Relaxed point defects in Sr3Ca3Sc2Ir2O12 (R32)

Each is one defect in a periodic cell, named by the atoms that it adds and removes. Nearby atoms may have rearranged, and its site needn't be the most stable one. Unless it was free, the lattice is the bulk crystal's, which may come from another functional.

Ca in place of one Sc atom (Ca25Ir16O96Sc15Sr24, charge -1), loosely relaxed in r2SCAN:
176
Lattice="9.4727 5.4691 7.3632 -9.4727 5.4691 7.3632 0 -10.9381 7.3632" pbc="T T T"
Sc -0.001 -0.001 0
Ir -0.001 0 2.724
Sc -0.003 -5.468 3.683
Sr -1.744 -2.422 3.665
Sr 2.968 -0.3 3.666
Sc -4.735 2.734 3.683
Sr -1.226 2.72 3.666
Sc 4.735 2.732 3.683
O 0.692 -1.571 3.95
O -1.707 0.185 3.95
O 1.012 1.385 3.95
O -0.636 -4.028 5.138
O 3.805 1.463 5.138
O -3.171 2.563 5.138
Ca 1.718 -2.98 5.522
Ca -3.441 -0.001 5.522
Ca -0.001 0 5.522
Ca 1.718 2.978 5.522
O -3.171 -2.564 5.906
O 3.804 -1.464 5.906
O -0.636 4.027 5.906
Ir -0.006 -5.475 6.458
Ir -4.74 2.742 6.458
Ir 4.743 2.733 6.458
O 1.012 -1.386 7.094
O -1.707 -0.186 7.094
O 0.692 1.57 7.094
Sr 2.977 -5.774 7.363
Sc -4.735 -2.735 7.361
Sr -1.226 -2.721 7.379
Sc 4.734 -2.733 7.361
Sr -6.49 0.307 7.363
Sr 2.967 0.299 7.379
Sr -1.744 2.421 7.379
Sc -0.003 5.467 7.361
Sr 3.51 5.465 7.363
O 0.645 -6.954 7.778
O -1.616 -5.299 7.78
O 0.955 -4.195 7.795
O 5.395 1.249 7.779
O -4.112 1.269 7.795
O -6.346 2.917 7.778
O 3.154 2.925 7.795
O -3.782 4.048 7.78
O 5.698 4.036 7.778
Ir -0.001 0 8.321
O -0.638 -9.483 8.789
O 3.807 -4.002 8.815
O -3.181 -2.929 8.821
O -5.37 -1.297 8.815
O 4.125 -1.29 8.821
O -0.947 4.217 8.821
O 8.53 4.188 8.789
O -7.894 5.293 8.789
O 1.56 5.298 8.815
Ca 1.726 -8.474 9.219
Ca -3.467 -5.469 9.204
Sc -0.008 -5.469 9.204
Ca 1.726 -2.465 9.189
Ca -2.999 -0.264 9.189
Ca 6.468 -0.268 9.204
Ca -8.203 2.74 9.219
Sc -4.734 2.74 9.204
Ca 1.27 2.728 9.189
Sc 4.739 2.728 9.204
Ca -3.005 5.736 9.204
Ca 6.473 5.732 9.219
O -3.18 -8.01 9.587
O 3.807 -6.938 9.593
O -0.638 -1.456 9.619
O -7.913 0.171 9.593
O 1.579 0.175 9.619
O -0.943 1.28 9.619
O 8.525 1.251 9.587
O -5.348 6.758 9.587
O 4.103 6.766 9.592
Ir -4.742 -2.737 10.142
Ir 4.74 -2.738 10.142
Ir -0.001 5.474 10.142
O 0.955 -6.743 10.613
O -1.616 -5.64 10.628
O 0.645 -3.984 10.63
O -3.774 1.432 10.629
O 5.691 1.42 10.628
O -6.319 2.543 10.612
O 3.126 2.551 10.63
O -4.077 4.219 10.628
O 5.36 4.199 10.613
Sr 2.977 -5.165 11.044
Sr -5.963 0.003 11.044
Sc -0.001 0 11.045
Sr 2.982 5.161 11.044
Sr -1.762 -3.041 11.055
Sr 3.513 -0.005 11.055
Sr -1.754 3.045 11.055
O -4.091 -4.216 11.469
O 5.389 -4.22 11.467
O -6.35 -2.558 11.467
O 3.132 -2.563 11.469
O -3.787 -1.432 11.469
O 5.695 -1.434 11.469
O 0.652 3.994 11.469
O -1.607 5.649 11.469
O 0.958 6.777 11.467
Ir -0.006 -5.463 11.949
Ir -4.729 2.736 11.949
Ir 4.733 2.727 11.949
O -5.363 -6.759 12.489
O 4.11 -6.763 12.499
O -0.938 -1.265 12.511
O 8.533 -1.265 12.489
O -7.913 -0.179 12.499
O 1.563 -0.179 12.511
O -0.628 1.443 12.511
O 3.8 6.941 12.499
O -3.173 8.022 12.489
Ca -3 -5.745 12.885
Ca 6.467 -5.738 12.889
Ca -8.204 -2.734 12.889
Sc -4.738 -2.734 12.885
Ca 1.268 -2.737 12.882
Sc 4.735 -2.736 12.885
Ca -3.005 0.268 12.882
Ca 6.473 0.275 12.886
Ca 1.733 2.467 12.882
Ca -3.477 5.469 12.885
Sc 0 5.469 12.885
Ca 1.733 8.47 12.889
O -7.91 -5.291 13.26
O 1.56 -5.291 13.272
O -0.94 -4.205 13.282
O 8.535 -4.205 13.26
O -5.363 1.293 13.272
O 4.11 1.289 13.282
O -3.173 2.915 13.282
O 3.8 3.997 13.272
O -0.628 9.494 13.26
Ir -0.001 0 13.831
O -3.778 -4.036 14.302
O 5.686 -4.038 14.302
O -6.341 -2.907 14.302
O 3.123 -2.912 14.304
O -4.084 -1.25 14.304
O 5.382 -1.254 14.303
O 0.958 4.161 14.304
O -1.607 5.288 14.302
O 0.652 6.944 14.302
Sr -5.96 -5.465 14.716
Sr -1.757 -2.43 14.73
Sr 7.711 -2.429 14.716
Sr 2.981 -0.306 14.73
Sr -1.227 2.735 14.73
Sr -1.754 7.892 14.716
O 0.651 -1.484 15.151
O -1.612 0.177 15.151
O 0.958 1.306 15.151
Ir -4.733 -2.732 15.629
Ir 4.731 -2.733 15.629
Ir -0.001 5.463 15.629
O -0.629 -4.025 16.181
O 3.799 1.468 16.181
O -3.173 2.556 16.181
Ca 1.734 -3.007 16.567
Ca -3.472 0 16.567
Sc -0.001 0 16.567
Ca 1.734 3.006 16.567
O -3.173 -2.557 16.953
O 3.799 -1.469 16.953
O -0.629 4.024 16.953
O 0.958 -1.307 17.983
O -1.612 -0.177 17.983
O 0.651 1.483 17.983
Sr -1.227 -2.736 18.404
Sr 2.981 0.305 18.404
Sr -1.757 2.429 18.404
Ir -0.001 -0.001 19.304
